Relaxed structures: Pbam Ru5Si3(010) on I4/mmm SnF4(001)

4 cells of Ru5Si3(010) on 5 of SnF4(001), with [001] along [100]; the film is strained by +1.2% and −2.9% in the plane and +1.0% along its normal. The learned potential PET-MAD placed the film on the substrate, for up to three pairs of terminations. DFT then relaxed up to 6 Å on each side of the interface, with the rest of the substrate held and the rest of the film rigid, and the same atoms of each slab alone.

The interface (100 F, 60 Ru, 36 Si and 25 Sn atoms), relaxed in r2SCAN+rVV10:
221
Lattice="4.0647 0 0 0 20.3235 0 0 0 48" pbc="T T F"
F 4.053 0 6.774
F 4.053 4.065 6.774
F 4.053 8.13 6.774
F 4.053 12.194 6.774
F 4.053 16.259 6.774
F 4.063 2.03 8.636
F 2.028 4.061 8.637
F 4.063 6.095 8.636
F 2.028 8.126 8.637
F 4.063 10.159 8.636
F 2.028 12.191 8.637
F 4.063 14.224 8.636
F 2.028 16.255 8.637
F 4.063 18.288 8.636
F 2.028 20.32 8.637
Sn 4.061 4.061 8.651
Sn 4.061 8.126 8.651
Sn 4.061 12.19 8.651
Sn 4.061 16.255 8.651
Sn 4.061 20.32 8.651
F 4.061 0.003 10.542
F 4.061 4.067 10.542
F 4.061 8.132 10.542
F 4.061 12.197 10.542
F 4.061 16.261 10.542
F 2.03 2.034 10.675
F 2.03 6.099 10.675
F 2.03 10.163 10.675
F 2.03 14.228 10.675
F 2.03 18.293 10.675
F 2.032 0 12.566
F 0 2.032 12.566
Sn 2.032 2.032 12.566
F 2.032 4.065 12.566
F 0 6.097 12.566
Sn 2.032 6.097 12.566
F 2.032 8.129 12.566
F 0 10.162 12.566
Sn 2.032 10.162 12.566
F 2.032 12.194 12.566
F 0 14.226 12.566
Sn 2.032 14.226 12.566
F 2.032 16.259 12.566
F 0 18.291 12.566
Sn 2.032 18.291 12.566
F 0 0 14.469
F 2.032 2.032 14.466
F 0 4.065 14.469
F 2.032 6.097 14.466
F 0 8.129 14.469
F 2.032 10.162 14.466
F 0 12.194 14.469
F 2.032 14.226 14.466
F 0 16.259 14.469
F 2.032 18.291 14.466
Sn 0 0 16.369
F 2.032 0 16.369
F 0 2.032 16.369
Sn 0 4.065 16.369
F 2.032 4.065 16.369
F 0 6.097 16.369
Sn 0 8.129 16.369
F 2.032 8.129 16.369
F 0 10.162 16.369
Sn 0 12.194 16.369
F 2.032 12.194 16.369
F 0 14.226 16.369
Sn 0 16.259 16.369
F 2.032 16.259 16.369
F 0 18.291 16.369
F 0 0 18.269
F 2.032 2.032 18.272
F 0 4.065 18.269
F 2.032 6.097 18.272
F 0 8.129 18.269
F 2.032 10.162 18.272
F 0 12.194 18.269
F 2.032 14.226 18.272
F 0 16.259 18.269
F 2.032 18.291 18.272
F 2.032 0 20.172
F 0 2.032 20.172
Sn 2.032 2.032 20.172
F 2.032 4.065 20.172
F 0 6.097 20.172
Sn 2.032 6.097 20.172
F 2.032 8.129 20.172
F 0 10.162 20.172
Sn 2.032 10.162 20.172
F 2.032 12.194 20.172
F 0 14.226 20.172
Sn 2.032 14.226 20.172
F 2.032 16.259 20.172
F 0 18.291 20.172
Sn 2.032 18.291 20.172
F 4.046 12.172 21.88
F 4.058 0.017 22.023
F 4.054 4.002 22.007
F 4.052 8.237 22.034
F 4.058 16.384 22.023
F 2.034 2.011 22.078
F 2.033 6.084 22.071
F 2.028 10.182 22.086
F 2.03 14.248 22.075
F 2.035 18.323 22.077
Sn 0.013 12.261 23.81
Sn 0.002 0.066 23.928
Sn 4.057 4.115 23.904
Sn 0.002 16.341 23.923
F 4.064 6.075 23.956
Sn 0.059 8.221 23.965
F 4.061 14.369 24.023
F 2.033 0.042 24.111
F 4.06 2.108 24.146
F 2.025 4.026 24.092
F 2.034 16.412 24.097
F 0 18.35 24.201
F 2.045 12.329 24.25
F 2.094 8.114 24.415
F 0.006 10.285 24.432
F 0.006 0.136 25.906
F 4.057 4.268 25.877
F 0.009 16.163 25.885
F 4.054 12.451 26.436
F 4.042 7.056 26.679
Si 4.044 13.271 27.913
Ru 4.042 5.192 27.98
Si 4.04 8.16 27.96
Ru 4.04 0.369 28.078
Si 4.038 2.795 28.118
Ru 4.04 10.486 28.102
Ru 4.042 15.714 28.075
Si 4.038 18.188 28.083
Ru 2.006 3.485 29.035
Ru 2.008 8.751 28.994
Ru 2.011 13.841 28.954
Ru 2.007 18.854 28.974
Si 2.009 5.916 29.246
Si 2.008 0.902 29.339
Si 2.008 11.152 29.276
Si 2.009 16.203 29.325
Ru 4.04 7.042 30.081
Ru 4.041 12.226 30.156
Ru 4.04 1.988 30.316
Ru 4.041 17.286 30.279
Ru 4.039 4.525 30.631
Ru 4.04 9.607 30.631
Ru 4.041 14.719 30.658
Ru 4.039 19.787 30.681
Si 2.007 3.486 31.536
Si 2.008 8.55 31.483
Si 2.009 13.623 31.466
Si 2.007 18.714 31.508
Ru 2.007 6.155 31.735
Ru 2.008 11.232 31.733
Ru 2.007 1.077 31.808
Ru 2.008 16.322 31.778
Si 4.04 0.229 32.902
Ru 4.04 2.791 32.905
Si 4.04 5.327 32.867
Ru 4.04 7.845 32.856
Si 4.04 10.396 32.867
Ru 4.04 12.927 32.888
Si 4.04 15.471 32.891
Ru 4.04 18.017 32.92
Ru 2.007 4.491 33.953
Ru 2.007 9.572 33.953
Ru 2.007 14.652 33.953
Ru 2.007 19.733 33.953
Si 2.007 2.082 34.183
Si 2.007 7.162 34.183
Si 2.007 12.243 34.183
Si 2.007 17.324 34.183
Ru 4.039 1.035 35.097
Ru 4.039 6.116 35.097
Ru 4.039 11.197 35.097
Ru 4.039 16.278 35.097
Ru 4.042 3.576 35.562
Ru 4.042 8.657 35.562
Ru 4.042 13.737 35.562
Ru 4.042 18.818 35.562
Si 2.01 4.618 36.479
Si 2.01 9.699 36.479
Si 2.01 14.78 36.479
Si 2.01 19.861 36.479
Ru 2.007 1.939 36.662
Ru 2.007 7.02 36.662
Ru 2.007 12.101 36.662
Ru 2.007 17.182 36.662
Si 4.038 2.772 37.786
Si 4.038 7.853 37.786
Si 4.038 12.933 37.786
Si 4.038 18.014 37.786
Ru 4.039 0.261 37.86
Ru 4.039 5.342 37.86
Ru 4.039 10.422 37.86
Ru 4.039 15.503 37.86
Ru 2.006 3.638 38.831
Ru 2.006 8.719 38.831
Ru 2.006 13.8 38.831
Ru 2.006 18.881 38.831
Si 2.007 1.065 38.963
Si 2.007 6.146 38.963
Si 2.007 11.227 38.963
Si 2.007 16.308 38.963
Ru 4.038 2.104 40.082
Ru 4.038 7.185 40.082
Ru 4.038 12.266 40.082
Ru 4.038 17.347 40.082
Ru 4.04 4.558 40.507
Ru 4.04 9.639 40.507
Ru 4.04 14.72 40.507
Ru 4.04 19.801 40.507
Ru 2.007 0.558 41.232
Si 2.004 3.023 41.203
Ru 2.007 5.639 41.232
Si 2.004 8.104 41.203
Ru 2.007 10.719 41.232
Si 2.004 13.185 41.203
Ru 2.007 15.8 41.232
Si 2.004 18.266 41.203

The strained slab of Pbam Ru5Si3(010) alone (60 Ru and 36 Si atoms), relaxed in r2SCAN+rVV10:
96
Lattice="4.0647 0 0 0 20.3235 0 0 0 26.88" pbc="T T F"
Si 4.03 2.885 6.807
Si 4.031 7.966 6.807
Si 4.03 13.047 6.807
Si 4.03 18.128 6.807
Ru 4.03 0.367 6.915
Ru 4.03 5.448 6.915
Ru 4.03 10.529 6.915
Ru 4.03 15.61 6.915
Ru 1.998 3.605 7.746
Ru 1.998 8.686 7.746
Ru 1.998 13.767 7.746
Ru 1.998 18.848 7.746
Si 1.998 0.915 8.13
Si 1.998 5.996 8.13
Si 1.998 11.077 8.13
Si 1.998 16.158 8.13
Ru 4.03 2.047 9.051
Ru 4.03 7.128 9.051
Ru 4.03 12.209 9.051
Ru 4.03 17.29 9.051
Ru 4.031 4.565 9.463
Ru 4.031 9.646 9.463
Ru 4.03 14.727 9.463
Ru 4.031 19.808 9.463
Si 1.998 3.491 10.286
Si 1.998 8.572 10.286
Si 1.998 13.653 10.286
Si 1.998 18.734 10.286
Ru 1.998 1.097 10.588
Ru 1.998 6.178 10.588
Ru 1.998 11.259 10.588
Ru 1.998 16.34 10.588
Si 4.031 0.257 11.7
Ru 4.03 2.802 11.715
Si 4.031 5.338 11.7
Ru 4.03 7.883 11.715
Si 4.031 10.418 11.7
Ru 4.031 12.963 11.715
Si 4.031 15.499 11.7
Ru 4.03 18.044 11.715
Ru 1.998 4.517 12.773
Ru 1.998 9.598 12.773
Ru 1.998 14.678 12.773
Ru 1.998 19.759 12.773
Si 1.998 2.107 13.003
Si 1.998 7.188 13.003
Si 1.998 12.269 13.003
Si 1.998 17.35 13.003
Ru 4.03 1.061 13.917
Ru 4.03 6.142 13.917
Ru 4.03 11.223 13.917
Ru 4.03 16.304 13.917
Ru 4.033 3.602 14.381
Ru 4.033 8.682 14.381
Ru 4.033 13.763 14.381
Ru 4.033 18.844 14.381
Si 2.001 4.644 15.299
Si 2.001 9.725 15.299
Si 2.001 14.806 15.299
Si 2.001 19.887 15.299
Ru 1.998 1.965 15.482
Ru 1.998 7.046 15.482
Ru 1.998 12.127 15.482
Ru 1.998 17.208 15.482
Si 4.029 2.798 16.605
Si 4.029 7.878 16.605
Si 4.029 12.959 16.605
Si 4.029 18.04 16.605
Ru 4.03 0.287 16.68
Ru 4.03 5.368 16.68
Ru 4.03 10.448 16.68
Ru 4.03 15.529 16.68
Ru 1.997 3.664 17.651
Ru 1.997 8.745 17.651
Ru 1.997 13.826 17.651
Ru 1.997 18.907 17.651
Si 1.998 1.091 17.783
Si 1.998 6.172 17.783
Si 1.998 11.253 17.783
Si 1.998 16.334 17.783
Ru 4.029 2.13 18.902
Ru 4.029 7.211 18.902
Ru 4.029 12.292 18.902
Ru 4.029 17.373 18.902
Ru 4.031 4.584 19.326
Ru 4.031 9.665 19.326
Ru 4.031 14.746 19.326
Ru 4.031 19.827 19.326
Si 1.995 3.049 20.023
Si 1.995 8.13 20.023
Si 1.995 13.211 20.023
Si 1.995 18.292 20.023
Ru 1.998 0.584 20.052
Ru 1.998 5.665 20.052
Ru 1.998 10.745 20.052
Ru 1.998 15.826 20.052

The interface (100 F, 60 Ru, 36 Si and 25 Sn atoms), relaxed in r2SCAN+rVV10:
221
Lattice="4.0647 0 0 0 20.3235 0 0 0 48" pbc="T T F"
F 4.053 0 6.664
F 4.053 4.065 6.664
F 4.053 8.13 6.664
F 4.053 12.194 6.664
F 4.053 16.259 6.664
F 4.063 2.03 8.527
F 2.028 4.061 8.527
Sn 4.061 4.061 8.541
F 4.063 6.095 8.527
F 2.028 8.126 8.527
Sn 4.061 8.126 8.541
F 4.063 10.159 8.527
F 2.028 12.191 8.527
Sn 4.061 12.19 8.541
F 4.063 14.224 8.527
F 2.028 16.255 8.527
Sn 4.061 16.255 8.541
F 4.063 18.288 8.527
F 2.028 20.32 8.527
Sn 4.061 20.32 8.541
F 4.061 0.003 10.432
F 4.061 4.067 10.432
F 4.061 8.132 10.432
F 4.061 12.197 10.432
F 4.061 16.261 10.432
F 2.03 2.034 10.565
F 2.03 6.099 10.565
F 2.03 10.163 10.565
F 2.03 14.228 10.565
F 2.03 18.293 10.565
F 2.032 0 12.456
F 0 2.032 12.456
Sn 2.032 2.032 12.456
F 2.032 4.065 12.456
F 0 6.097 12.456
Sn 2.032 6.097 12.456
F 2.032 8.129 12.456
F 0 10.162 12.456
Sn 2.032 10.162 12.456
F 2.032 12.194 12.456
F 0 14.226 12.456
Sn 2.032 14.226 12.456
F 2.032 16.259 12.456
F 0 18.291 12.456
Sn 2.032 18.291 12.456
F 0 0 14.359
F 2.032 2.032 14.356
F 0 4.065 14.359
F 2.032 6.097 14.356
F 0 8.129 14.359
F 2.032 10.162 14.356
F 0 12.194 14.359
F 2.032 14.226 14.356
F 0 16.259 14.359
F 2.032 18.291 14.356
Sn 0 0 16.259
F 2.032 0 16.259
F 0 2.032 16.259
Sn 0 4.065 16.259
F 2.032 4.065 16.259
F 0 6.097 16.259
Sn 0 8.129 16.259
F 2.032 8.129 16.259
F 0 10.162 16.259
Sn 0 12.194 16.259
F 2.032 12.194 16.259
F 0 14.226 16.259
Sn 0 16.259 16.259
F 2.032 16.259 16.259
F 0 18.291 16.259
F 0 0 18.159
F 2.032 2.032 18.162
F 0 4.065 18.159
F 2.032 6.097 18.162
F 0 8.129 18.159
F 2.032 10.162 18.162
F 0 12.194 18.159
F 2.032 14.226 18.162
F 0 16.259 18.159
F 2.032 18.291 18.162
F 2.032 0 20.062
F 0 2.032 20.062
Sn 2.032 2.032 20.062
F 2.032 4.065 20.062
F 0 6.097 20.062
Sn 2.032 6.097 20.062
F 2.032 8.129 20.062
F 0 10.162 20.062
Sn 2.032 10.162 20.062
F 2.032 12.194 20.062
F 0 14.226 20.062
Sn 2.032 14.226 20.062
F 2.032 16.259 20.062
F 0 18.291 20.062
Sn 2.032 18.291 20.062
F 4.063 20.275 21.844
F 4.059 12.182 21.941
F 4.061 16.274 21.889
F 2.035 2.026 21.963
F 4.056 4.102 21.996
F 2.034 6.112 21.97
F 0.003 8.116 21.962
F 2.032 10.162 21.969
F 2.034 14.229 21.965
F 2.033 18.286 21.965
Sn 0 20.304 23.735
F 4.062 1.976 23.78
Sn 4.063 12.201 23.848
Sn 4.062 16.267 23.783
Sn 4.059 4.021 23.905
Sn 0.001 8.106 23.881
F 4.062 14.264 23.91
F 2.03 16.265 23.926
F 4.064 18.293 23.872
F 2.032 20.287 23.883
F 2.03 12.189 24.034
F 2.027 4.06 24.092
F 2.033 8.108 24.084
F 4.064 10.179 24.128
F 4.062 6.042 24.2
F 4.062 16.392 25.714
F 0.002 20.315 25.662
F 4.064 12.486 25.817
F 4.059 3.555 25.851
F 4.061 8.137 25.911
Ru 4.04 2.677 27.999
Ru 4.04 7.693 28
Ru 4.039 12.789 28.012
Si 4.04 0.09 28.125
Ru 4.04 17.901 28.071
Si 4.039 5.196 28.193
Si 4.039 10.228 28.229
Si 4.04 15.288 28.189
Ru 2.008 1.561 28.868
Ru 2.008 6.635 28.926
Ru 2.008 11.705 28.907
Ru 2.007 16.788 28.891
Ru 2.008 19.42 29.238
Ru 2.007 4.171 29.258
Ru 2.007 9.239 29.262
Ru 2.007 14.32 29.251
Si 4.04 3.221 30.342
Si 4.039 8.301 30.36
Si 4.04 13.393 30.354
Si 4.04 18.474 30.352
Ru 4.04 0.743 30.473
Ru 4.04 5.822 30.509
Ru 4.04 10.9 30.512
Ru 4.04 15.966 30.5
Ru 2.007 2.383 31.466
Si 2.008 4.895 31.547
Ru 2.007 7.467 31.479
Si 2.007 9.981 31.547
Ru 2.007 12.549 31.467
Si 2.007 15.069 31.538
Ru 2.007 17.634 31.462
Si 2.008 20.155 31.527
Ru 4.04 4.107 32.645
Ru 4.04 9.194 32.649
Ru 4.04 14.276 32.65
Ru 4.04 19.363 32.635
Si 4.039 1.718 32.926
Si 4.039 6.809 32.944
Si 4.039 11.894 32.944
Si 4.039 16.974 32.933
Ru 2.006 0.644 33.766
Ru 2.006 5.725 33.766
Ru 2.006 10.806 33.766
Ru 2.006 15.887 33.766
Ru 2.009 3.185 34.23
Ru 2.009 8.265 34.23
Ru 2.009 13.346 34.23
Ru 2.009 18.427 34.23
Si 4.042 4.227 35.147
Si 4.042 9.308 35.147
Si 4.042 14.389 35.147
Si 4.042 19.47 35.147
Ru 4.039 1.558 35.376
Ru 4.039 6.639 35.376
Ru 4.039 11.72 35.376
Ru 4.039 16.801 35.376
Si 2.006 2.397 36.448
Si 2.006 7.478 36.448
Si 2.006 12.559 36.448
Si 2.006 17.64 36.448
Ru 2.006 4.947 36.454
Ru 2.006 10.027 36.454
Ru 2.006 15.108 36.454
Ru 2.006 20.189 36.454
Ru 4.039 3.228 37.538
Ru 4.039 8.309 37.538
Ru 4.039 13.39 37.538
Ru 4.039 18.471 37.538
Si 4.039 0.534 37.871
Si 4.039 5.615 37.871
Si 4.039 10.695 37.871
Si 4.039 15.776 37.871
Ru 2.006 1.637 38.681
Ru 2.006 6.718 38.681
Ru 2.006 11.799 38.681
Ru 2.006 16.879 38.681
Ru 2.006 4.193 39.092
Ru 2.006 9.274 39.092
Ru 2.006 14.355 39.092
Ru 2.006 19.436 39.092
Si 4.039 3.045 39.992
Si 4.039 8.126 39.992
Si 4.039 13.207 39.992
Si 4.039 18.288 39.992
Ru 4.039 0.64 40.388
Ru 4.039 5.721 40.388
Ru 4.039 10.802 40.388
Ru 4.039 15.883 40.388
Ru 2.006 2.543 41.254
Si 2.006 5.034 41.324
Ru 2.006 7.624 41.254
Si 2.006 10.114 41.324
Ru 2.006 12.704 41.254
Si 2.006 15.195 41.324
Ru 2.006 17.785 41.254
Si 2.006 20.276 41.324

The strained slab of Pbam Ru5Si3(010) alone (60 Ru and 36 Si atoms), relaxed in r2SCAN+rVV10:
96
Lattice="4.0647 0 0 0 20.3235 0 0 0 26.88" pbc="T T F"
Si 4.04 0.092 6.834
Ru 4.04 2.665 6.8
Si 4.04 5.173 6.834
Ru 4.04 7.746 6.8
Si 4.04 10.254 6.834
Ru 4.04 12.827 6.8
Si 4.04 15.335 6.834
Ru 4.04 17.908 6.8
Ru 2.008 1.514 7.633
Ru 2.008 6.595 7.633
Ru 2.008 11.675 7.633
Ru 2.008 16.756 7.633
Ru 2.007 4.142 7.961
Ru 2.007 9.222 7.961
Ru 2.007 14.303 7.961
Ru 2.007 19.384 7.961
Si 4.04 3.192 9.089
Si 4.04 8.273 9.089
Si 4.04 13.354 9.089
Si 4.04 18.435 9.089
Ru 4.04 0.691 9.219
Ru 4.04 5.772 9.219
Ru 4.04 10.852 9.219
Ru 4.04 15.933 9.219
Ru 2.007 2.349 10.197
Ru 2.007 7.43 10.197
Ru 2.007 12.511 10.197
Ru 2.007 17.592 10.197
Si 2.008 4.864 10.254
Si 2.008 9.944 10.254
Si 2.008 15.025 10.254
Si 2.008 20.106 10.254
Ru 4.04 4.075 11.373
Ru 4.04 9.156 11.373
Ru 4.04 14.237 11.373
Ru 4.04 19.318 11.373
Si 4.039 1.682 11.651
Si 4.039 6.763 11.651
Si 4.039 11.844 11.651
Si 4.039 16.925 11.651
Ru 2.006 0.602 12.487
Ru 2.006 5.682 12.487
Ru 2.006 10.763 12.487
Ru 2.006 15.844 12.487
Ru 2.009 3.142 12.952
Ru 2.009 8.223 12.952
Ru 2.009 13.304 12.952
Ru 2.009 18.385 12.952
Si 4.042 4.184 13.869
Si 4.042 9.265 13.869
Si 4.042 14.346 13.869
Si 4.042 19.427 13.869
Ru 4.04 1.516 14.098
Ru 4.04 6.597 14.098
Ru 4.04 11.678 14.098
Ru 4.04 16.759 14.098
Si 2.006 2.355 15.169
Ru 2.006 4.904 15.176
Si 2.006 7.436 15.169
Ru 2.006 9.985 15.176
Si 2.006 12.516 15.169
Ru 2.006 15.066 15.176
Si 2.006 17.597 15.169
Ru 2.006 20.147 15.176
Ru 4.04 3.185 16.26
Ru 4.04 8.266 16.26
Ru 4.04 13.347 16.26
Ru 4.04 18.428 16.26
Si 4.039 0.491 16.592
Si 4.039 5.572 16.592
Si 4.039 10.653 16.592
Si 4.039 15.734 16.592
Ru 2.006 1.594 17.403
Ru 2.006 6.675 17.403
Ru 2.006 11.756 17.403
Ru 2.006 16.837 17.403
Ru 2.006 4.151 17.813
Ru 2.006 9.231 17.813
Ru 2.006 14.312 17.813
Ru 2.006 19.393 17.813
Si 4.04 3.002 18.713
Si 4.04 8.083 18.713
Si 4.04 13.164 18.713
Si 4.04 18.245 18.713
Ru 4.04 0.598 19.11
Ru 4.04 5.679 19.11
Ru 4.04 10.76 19.11
Ru 4.04 15.841 19.11
Ru 2.006 2.5 19.975
Si 2.006 4.991 20.046
Ru 2.006 7.581 19.975
Si 2.006 10.072 20.046
Ru 2.006 12.662 19.975
Si 2.006 15.153 20.046
Ru 2.006 17.743 19.975
Si 2.006 20.234 20.046

The interface (100 F, 60 Ru, 36 Si and 25 Sn atoms), relaxed in r2SCAN+rVV10:
221
Lattice="4.0647 0 0 0 20.3235 0 0 0 48" pbc="T T F"
F 4.053 0 6.689
F 4.053 4.065 6.689
F 4.053 8.13 6.689
F 4.053 12.194 6.689
F 4.053 16.259 6.689
F 4.063 2.03 8.551
F 2.028 4.061 8.552
Sn 4.061 4.061 8.566
F 4.063 6.095 8.551
F 2.028 8.126 8.552
Sn 4.061 8.126 8.566
F 4.063 10.159 8.551
F 2.028 12.191 8.552
Sn 4.061 12.19 8.566
F 4.063 14.224 8.551
F 2.028 16.255 8.552
Sn 4.061 16.255 8.566
F 4.063 18.288 8.551
F 2.028 20.32 8.552
Sn 4.061 20.32 8.566
F 4.061 0.003 10.457
F 4.061 4.067 10.457
F 4.061 8.132 10.457
F 4.061 12.197 10.457
F 4.061 16.261 10.457
F 2.03 2.034 10.59
F 2.03 6.099 10.59
F 2.03 10.163 10.59
F 2.03 14.228 10.59
F 2.03 18.293 10.59
F 2.032 0 12.481
F 0 2.032 12.481
Sn 2.032 2.032 12.481
F 2.032 4.065 12.481
F 0 6.097 12.481
Sn 2.032 6.097 12.481
F 2.032 8.129 12.481
F 0 10.162 12.481
Sn 2.032 10.162 12.481
F 2.032 12.194 12.481
F 0 14.226 12.481
Sn 2.032 14.226 12.481
F 2.032 16.259 12.481
F 0 18.291 12.481
Sn 2.032 18.291 12.481
F 0 0 14.384
F 2.032 2.032 14.381
F 0 4.065 14.384
F 2.032 6.097 14.381
F 0 8.129 14.384
F 2.032 10.162 14.381
F 0 12.194 14.384
F 2.032 14.226 14.381
F 0 16.259 14.384
F 2.032 18.291 14.381
Sn 0 0 16.284
F 2.032 0 16.284
F 0 2.032 16.284
Sn 0 4.065 16.284
F 2.032 4.065 16.284
F 0 6.097 16.284
Sn 0 8.129 16.284
F 2.032 8.129 16.284
F 0 10.162 16.284
Sn 0 12.194 16.284
F 2.032 12.194 16.284
F 0 14.226 16.284
Sn 0 16.259 16.284
F 2.032 16.259 16.284
F 0 18.291 16.284
F 0 0 18.184
F 2.032 2.032 18.187
F 0 4.065 18.184
F 2.032 6.097 18.187
F 0 8.129 18.184
F 2.032 10.162 18.187
F 0 12.194 18.184
F 2.032 14.226 18.187
F 0 16.259 18.184
F 2.032 18.291 18.187
F 2.032 0 20.087
F 0 2.032 20.087
Sn 2.032 2.032 20.087
F 2.032 4.065 20.087
F 0 6.097 20.087
Sn 2.032 6.097 20.087
F 2.032 8.129 20.087
F 0 10.162 20.087
Sn 2.032 10.162 20.087
F 2.032 12.194 20.087
F 0 14.226 20.087
Sn 2.032 14.226 20.087
F 2.032 16.259 20.087
F 0 18.291 20.087
Sn 2.032 18.291 20.087
F 4.034 12.146 21.805
F 4.05 3.972 21.945
F 4.049 8.203 21.906
F 4.059 16.36 21.932
F 2.028 1.999 21.991
F 2.036 6.086 21.985
F 2.043 10.19 21.999
F 2.037 14.242 21.988
F 2.033 18.302 21.991
F 4.055 20.31 21.961
Sn 3.955 12.178 23.737
Sn 4.042 4.059 23.847
Sn 3.989 8.154 23.84
Sn 4.059 16.27 23.831
Sn 4.045 0.002 23.864
F 4.043 6.029 23.859
F 4.038 14.293 23.883
F 2.01 3.971 23.997
F 2.026 16.357 23.997
F 2.012 20.312 24.049
F 4.049 2.043 24.096
F 4.055 18.279 24.118
F 1.921 12.26 24.188
F 1.955 8.078 24.284
F 3.997 10.194 24.361
F 4.037 0.012 25.845
F 4.032 4.239 25.81
F 0.002 16.059 25.785
F 3.944 12.529 26.408
F 3.937 7.201 26.514
Si 3.932 8.124 27.905
Si 3.936 13.246 27.911
Ru 3.935 0.32 28.017
Ru 3.935 5.165 27.98
Ru 3.935 15.715 27.99
Si 3.926 2.773 28.093
Ru 3.93 10.449 28.1
Si 3.927 18.153 28.063
Si 1.902 6.166 28.946
Si 1.901 1.121 29.02
Ru 1.9 8.705 29.043
Si 1.899 11.338 29
Si 1.901 16.401 29.043
Ru 1.896 3.576 29.126
Ru 1.905 13.863 29.06
Ru 1.898 18.903 29.098
Ru 3.932 7.005 30.081
Ru 3.933 12.235 30.187
Ru 3.931 1.921 30.309
Ru 3.931 17.241 30.286
Si 3.929 4.378 30.382
Si 3.932 9.459 30.387
Si 3.934 14.65 30.357
Si 3.93 19.672 30.39
Ru 1.898 5.401 31.248
Ru 1.9 10.509 31.249
Ru 1.897 0.313 31.287
Ru 1.899 15.585 31.294
Ru 1.899 7.949 31.702
Ru 1.899 13.047 31.737
Ru 1.899 2.861 31.773
Ru 1.899 18.119 31.77
Si 3.93 6.945 32.666
Si 3.93 12.018 32.69
Si 3.93 1.891 32.788
Si 3.93 17.118 32.775
Ru 3.931 4.532 32.878
Ru 3.931 9.597 32.87
Ru 3.931 14.689 32.879
Ru 3.93 19.78 32.89
Ru 1.897 1.152 33.977
Si 1.899 3.691 33.972
Ru 1.897 6.233 33.977
Si 1.899 8.772 33.972
Ru 1.897 11.314 33.977
Si 1.899 13.853 33.972
Ru 1.897 16.395 33.977
Si 1.899 18.934 33.972
Ru 3.931 2.838 35.067
Ru 3.931 7.919 35.067
Ru 3.931 13 35.067
Ru 3.931 18.08 35.067
Si 3.931 0.429 35.297
Si 3.931 5.509 35.297
Si 3.931 10.59 35.297
Si 3.931 15.671 35.297
Ru 1.898 4.463 36.211
Ru 1.898 9.544 36.211
Ru 1.898 14.625 36.211
Ru 1.898 19.706 36.211
Ru 1.899 1.914 36.674
Ru 1.899 6.995 36.674
Ru 1.899 12.076 36.674
Ru 1.899 17.157 36.674
Si 3.932 2.989 37.552
Si 3.932 8.07 37.552
Si 3.932 13.151 37.552
Si 3.932 18.232 37.552
Ru 3.931 0.328 37.875
Ru 3.931 5.409 37.875
Ru 3.931 10.49 37.875
Ru 3.931 15.571 37.875
Si 1.899 1.094 38.889
Ru 1.897 3.64 38.853
Si 1.899 6.175 38.889
Ru 1.897 8.721 38.853
Si 1.899 11.256 38.889
Ru 1.897 13.802 38.853
Si 1.899 16.337 38.889
Ru 1.897 18.883 38.853
Ru 3.931 2.06 40.15
Ru 3.931 7.141 40.15
Ru 3.931 12.221 40.15
Ru 3.931 17.302 40.15
Si 3.928 4.492 40.229
Si 3.928 9.572 40.229
Si 3.928 14.653 40.229
Si 3.928 19.734 40.229
Ru 1.895 0.37 41.117
Ru 1.895 5.451 41.117
Ru 1.895 10.531 41.117
Ru 1.895 15.612 41.117
Ru 1.902 2.956 41.318
Ru 1.902 8.037 41.318
Ru 1.902 13.117 41.318
Ru 1.902 18.198 41.318

The strained slab of Pbam Ru5Si3(010) alone (60 Ru and 36 Si atoms), relaxed in r2SCAN+rVV10:
96
Lattice="4.0647 0 0 0 20.3235 0 0 0 26.88" pbc="T T F"
Si 3.916 2.759 6.756
Si 3.916 7.839 6.756
Si 3.916 12.92 6.756
Si 3.916 18.001 6.756
Ru 3.916 0.216 6.856
Ru 3.916 5.296 6.856
Ru 3.916 10.377 6.856
Ru 3.916 15.458 6.856
Si 1.884 1.121 7.783
Ru 1.884 3.618 7.842
Si 1.884 6.202 7.783
Ru 1.884 8.699 7.842
Si 1.884 11.283 7.783
Ru 1.884 13.78 7.842
Si 1.884 16.364 7.783
Ru 1.884 18.861 7.842
Ru 3.916 1.948 9.025
Ru 3.916 7.029 9.025
Ru 3.916 12.11 9.025
Ru 3.916 17.191 9.025
Si 3.916 4.376 9.172
Si 3.916 9.457 9.172
Si 3.916 14.538 9.172
Si 3.916 19.619 9.172
Ru 1.884 0.304 10.056
Ru 1.884 5.385 10.056
Ru 1.884 10.466 10.056
Ru 1.884 15.546 10.056
Ru 1.884 2.852 10.522
Ru 1.884 7.933 10.522
Ru 1.884 13.014 10.522
Ru 1.884 18.095 10.522
Si 3.916 1.859 11.533
Si 3.916 6.94 11.533
Si 3.916 12.021 11.533
Si 3.916 17.102 11.533
Ru 3.916 4.511 11.666
Ru 3.916 9.592 11.666
Ru 3.916 14.673 11.666
Ru 3.916 19.753 11.666
Ru 1.883 1.131 12.759
Si 1.885 3.67 12.753
Ru 1.883 6.212 12.759
Si 1.885 8.751 12.753
Ru 1.883 11.293 12.759
Si 1.885 13.832 12.753
Ru 1.883 16.373 12.759
Si 1.885 18.913 12.753
Ru 3.917 2.817 13.849
Ru 3.917 7.898 13.849
Ru 3.917 12.979 13.849
Ru 3.917 18.059 13.849
Si 3.917 0.408 14.079
Si 3.917 5.488 14.079
Si 3.917 10.569 14.079
Si 3.917 15.65 14.079
Ru 1.884 4.442 14.993
Ru 1.884 9.523 14.993
Ru 1.884 14.604 14.993
Ru 1.884 19.685 14.993
Ru 1.885 1.893 15.455
Ru 1.885 6.974 15.455
Ru 1.885 12.055 15.455
Ru 1.885 17.136 15.455
Si 3.918 2.968 16.333
Si 3.918 8.049 16.333
Si 3.918 13.13 16.333
Si 3.918 18.21 16.333
Ru 3.917 0.307 16.657
Ru 3.917 5.388 16.657
Ru 3.917 10.469 16.657
Ru 3.917 15.55 16.657
Ru 1.883 3.619 17.635
Ru 1.883 8.7 17.635
Ru 1.883 13.781 17.635
Ru 1.883 18.862 17.635
Si 1.885 1.073 17.671
Si 1.885 6.154 17.671
Si 1.885 11.235 17.671
Si 1.885 16.316 17.671
Ru 3.917 2.039 18.931
Ru 3.917 7.12 18.931
Ru 3.917 12.2 18.931
Ru 3.917 17.281 18.931
Si 3.914 4.471 19.01
Si 3.914 9.551 19.01
Si 3.914 14.632 19.01
Si 3.914 19.713 19.01
Ru 1.88 0.349 19.899
Ru 1.88 5.429 19.899
Ru 1.88 10.51 19.899
Ru 1.88 15.591 19.899
Ru 1.888 2.935 20.099
Ru 1.888 8.015 20.099
Ru 1.888 13.096 20.099
Ru 1.888 18.177 20.099
